Relaxed structures from a DFT study of Si(OEt)4 adsorbed on 4H-SiC(0001), with one OH on each top Si atom

They can include metastable forms and reference structures, such as a clean host or a free molecule. Learned potentials proposed many of the starting structures, and made any amorphous part.

A slab (C96H64O26Si89), relaxed in r2SCAN+rVV10 with the first 66 atoms held:
275
Lattice="14.0911 0 0 -4.026 12.7843 0 0 0 35" pbc="T T F"
H 0 0 5
H 3.02 0.581 5
H 6.039 1.162 5
H 9.059 1.743 5
H 12.078 2.324 5
H 1.007 2.905 5
H 4.026 3.486 5
H 7.046 4.067 5
H 10.065 4.649 5
H -1.006 5.23 5
H 2.013 5.811 5
H 5.033 6.392 5
H 8.052 6.973 5
H 11.072 7.554 5
H 0 8.135 5
H 3.02 8.716 5
H 6.039 9.297 5
H 9.059 9.879 5
H -2.013 10.46 5
H 1.007 11.041 5
H 4.026 11.622 5
H 7.046 12.203 5
C 0 0 6.098
C 3.019 0.581 6.098
C 6.039 1.162 6.098
C 9.059 1.743 6.098
C 12.078 2.324 6.098
C 1.006 2.906 6.098
C 4.026 3.487 6.098
C 7.045 4.068 6.098
C 10.065 4.649 6.098
C -1.006 5.23 6.098
C 2.013 5.811 6.098
C 5.032 6.392 6.098
C 8.052 6.973 6.098
C 11.072 7.554 6.098
C 0 8.136 6.098
C 3.019 8.717 6.098
C 6.039 9.298 6.098
C 9.059 9.879 6.098
C -2.013 10.46 6.098
C 1.006 11.041 6.098
C 4.026 11.622 6.098
C 7.045 12.203 6.098
Si 9.394 0 6.729
Si 12.414 0.581 6.729
Si 1.342 1.162 6.729
Si 4.362 1.743 6.729
Si 7.381 2.324 6.729
Si 10.4 2.906 6.729
Si -0.671 3.487 6.729
Si 2.349 4.068 6.729
Si 5.368 4.649 6.729
Si 8.387 5.23 6.729
Si 11.407 5.811 6.729
Si 0.336 6.392 6.729
Si 3.355 6.973 6.729
Si 6.375 7.554 6.729
Si 9.394 8.136 6.729
Si -1.677 8.717 6.729
Si 1.342 9.298 6.729
Si 4.362 9.879 6.729
Si 7.381 10.46 6.729
Si 10.4 11.041 6.729
Si -0.671 11.622 6.729
Si 2.349 12.203 6.729
C 9.395 -0.001 8.617
C 12.413 0.582 8.617
C 1.343 1.161 8.617
C 4.361 1.744 8.617
C 7.382 2.323 8.617
C 10.4 2.906 8.617
C -0.67 3.486 8.617
C 2.348 4.068 8.617
C 5.369 4.648 8.616
C 8.387 5.231 8.617
C 11.408 5.81 8.617
C 0.335 6.393 8.617
C 3.356 6.972 8.617
C 6.374 7.555 8.617
C 9.395 8.135 8.617
C -1.678 8.717 8.617
C 1.343 9.297 8.617
C 4.361 9.879 8.617
C 7.382 10.459 8.617
C 10.4 11.042 8.617
C -0.67 11.621 8.617
C 2.348 12.204 8.617
Si -0.001 0.001 9.246
Si 3.02 0.579 9.245
Si 6.038 1.163 9.245
Si 9.059 1.741 9.245
Si 12.077 2.326 9.246
Si 1.007 2.904 9.245
Si 4.025 3.487 9.245
Si 7.046 4.066 9.245
Si 10.064 4.649 9.245
Si -1.006 5.228 9.246
Si 2.012 5.812 9.245
Si 5.033 6.391 9.245
Si 8.051 6.974 9.245
Si 11.072 7.553 9.245
Si -0.001 8.136 9.245
Si 3.021 8.715 9.245
Si 6.038 9.298 9.246
Si 9.059 9.877 9.246
Si -2.014 10.461 9.246
Si 1.007 11.039 9.245
Si 4.025 11.623 9.246
Si 7.046 12.202 9.246
C -0.002 0.003 11.129
C 3.023 0.577 11.129
C 6.037 1.164 11.129
C 9.062 1.739 11.128
C 12.076 2.328 11.13
C 1.01 2.901 11.128
C 4.024 3.489 11.128
C 7.048 4.064 11.127
C 10.063 4.651 11.128
C -1.004 5.225 11.129
C 2.011 5.814 11.127
C 5.036 6.388 11.128
C 8.05 6.976 11.128
C 11.075 7.551 11.129
C -0.002 8.138 11.128
C 3.023 8.713 11.129
C 6.037 9.3 11.129
C 9.062 9.875 11.129
C -2.015 10.462 11.129
C 1.01 11.037 11.129
C 4.024 11.624 11.129
C 7.049 12.2 11.129
Si 7.713 0.585 11.764
Si 10.74 1.157 11.765
Si -0.34 1.747 11.765
Si 2.688 2.318 11.763
Si 5.7 2.909 11.763
Si 8.726 3.48 11.763
Si 11.737 4.072 11.767
Si 0.675 4.643 11.762
Si 3.687 5.233 11.762
Si 6.714 5.805 11.762
Si 9.726 6.394 11.764
Si -1.337 6.968 11.762
Si 1.674 7.558 11.763
Si 4.702 8.13 11.764
Si 7.713 8.72 11.765
Si 10.74 9.292 11.765
Si -0.339 9.882 11.764
Si 2.688 10.454 11.764
Si 5.7 11.045 11.765
Si 8.727 11.617 11.763
Si -2.352 12.207 11.764
Si 0.675 12.779 11.764
C 7.702 0.588 13.655
C 10.743 1.147 13.657
C -0.351 1.751 13.658
C 2.691 2.307 13.655
C 5.689 2.913 13.655
C 8.729 3.469 13.65
C 11.727 4.077 13.661
C 0.679 4.631 13.653
C 3.676 5.237 13.652
C 6.718 5.794 13.652
C 9.715 6.399 13.654
C -1.333 6.957 13.651
C 1.664 7.561 13.655
C 4.704 8.118 13.657
C 7.703 8.724 13.658
C 10.742 9.281 13.658
C -0.35 9.886 13.656
C 2.691 10.443 13.656
C 5.69 11.048 13.657
C 8.729 11.607 13.654
C -2.363 12.21 13.656
C 0.678 12.767 13.656
Si 14.07 0.005 14.264
Si 3.023 0.558 14.264
Si 6.018 1.168 14.264
Si 9.061 1.721 14.263
Si 12.056 2.332 14.268
Si 1.011 2.882 14.264
Si 4.005 3.492 14.263
Si 7.051 4.045 14.265
Si 10.04 4.657 14.271
Si -1.001 5.208 14.262
Si 1.993 5.816 14.261
Si 5.037 6.366 14.261
Si 8.033 6.979 14.263
Si 11.077 7.528 14.261
Si -0.021 8.14 14.263
Si 3.024 8.693 14.264
Si 6.019 9.302 14.266
Si 9.061 9.858 14.264
Si -2.034 10.465 14.266
Si 1.01 11.018 14.264
Si 4.005 11.627 14.265
Si 7.049 12.181 14.265
O 2.996 0.434 15.914
O 5.891 1.16 15.913
O 9.036 1.592 15.913
O 11.931 2.321 15.919
O 0.985 2.759 15.913
O 3.876 3.483 15.912
O 7.019 3.923 15.914
O 9.884 4.605 15.91
O -1.007 5.09 15.911
O 1.868 5.807 15.912
O 5.013 6.235 15.91
O 7.902 6.93 15.906
O 11.059 7.393 15.903
O -0.145 8.129 15.913
O 2.997 8.568 15.914
O 5.892 9.292 15.915
O 9.021 9.752 15.911
O -2.152 10.466 15.917
O 0.982 10.894 15.914
O 3.876 11.617 15.914
O 7.02 12.06 15.915
O 9.919 12.777 15.915
H 3.841 0.681 16.322
H 0.217 0.794 16.323
H 9.884 1.835 16.316
H 6.255 1.962 16.322
H 1.831 3.002 16.321
H 12.295 3.122 16.33
H 7.863 4.175 16.324
H 4.24 4.285 16.319
H -0.15 5.319 16.305
H 5.877 6.433 16.307
H 2.223 6.613 16.319
H -2.177 7.597 16.313
H 3.839 8.822 16.322
H 0.21 8.934 16.322
H 6.283 10.079 16.328
H 9.832 10.072 16.333
H 1.826 11.141 16.323
H -1.774 11.268 16.313
H 7.865 12.303 16.325
H 4.243 12.415 16.324
H 10.075 5.409 16.417
H 8.273 7.68 16.394
H 10.463 8.609 17.783
H 6.216 7.746 17.944
H 11.989 4.912 18.098
H 9.847 3.623 18.289
H 6.803 6.11 18.296
H 10.487 11.023 18.446
O 9.457 5.586 18.62
C 6.677 7.118 18.709
C 10.79 8.919 18.778
H -2.209 8.985 18.76
C 10.121 4.38 19.026
O 7.965 7.69 18.967
C 11.622 4.564 19.066
H 9.088 10.182 19.137
C 10.177 10.25 19.154
H 12.112 3.617 19.304
Si 9.217 6.866 19.604
H 4.818 6.71 19.694
O 10.451 7.909 19.734
H 11.906 5.297 19.824
H 9.737 4.071 20.002
C 5.813 7.083 19.951
H 10.496 10.552 20.153
H 5.707 8.085 20.371
H 6.242 6.43 20.711
O 8.978 6.255 21.092
H 8.429 8.842 21.77
C 9.284 6.936 22.31
H 10.321 7.283 22.276
H 7.314 7.762 22.621
C 8.349 8.099 22.567
H 9.199 6.192 23.105
H 8.605 8.583 23.511

The free adsorbate (C8H20O4Si), relaxed in r2SCAN+rVV10:
33
C8H20O4Si
Si 0.045 -0.063 -0.423
C -3.734 0.859 -1.073
C -2.295 1.181 -0.749
O -1.522 -0.013 -0.843
H -4.129 0.124 -0.372
H -3.812 0.448 -2.08
H -4.347 1.76 -1.016
H -2.213 1.599 0.263
H -1.898 1.926 -1.447
C 0.234 -1.48 2.737
C -0.475 -0.25 2.209
O 0.257 0.356 1.143
H -0.31 -1.893 3.589
H 0.297 -2.247 1.964
H 1.244 -1.226 3.062
H -1.485 -0.507 1.87
H -0.569 0.505 2.994
C 1.852 -3.536 -0.883
C 1.813 -2.041 -0.674
O 0.457 -1.602 -0.735
H 1.282 -4.047 -0.106
H 1.42 -3.795 -1.85
H 2.882 -3.897 -0.853
H 2.245 -1.779 0.301
H 2.395 -1.525 -1.445
C 0.89 3.295 -0.591
C 1.738 2.054 -0.769
O 0.967 0.965 -1.273
H 0.118 3.125 0.161
H 1.509 4.132 -0.261
H 0.411 3.569 -1.531
H 2.532 2.233 -1.498
H 2.203 1.772 0.18
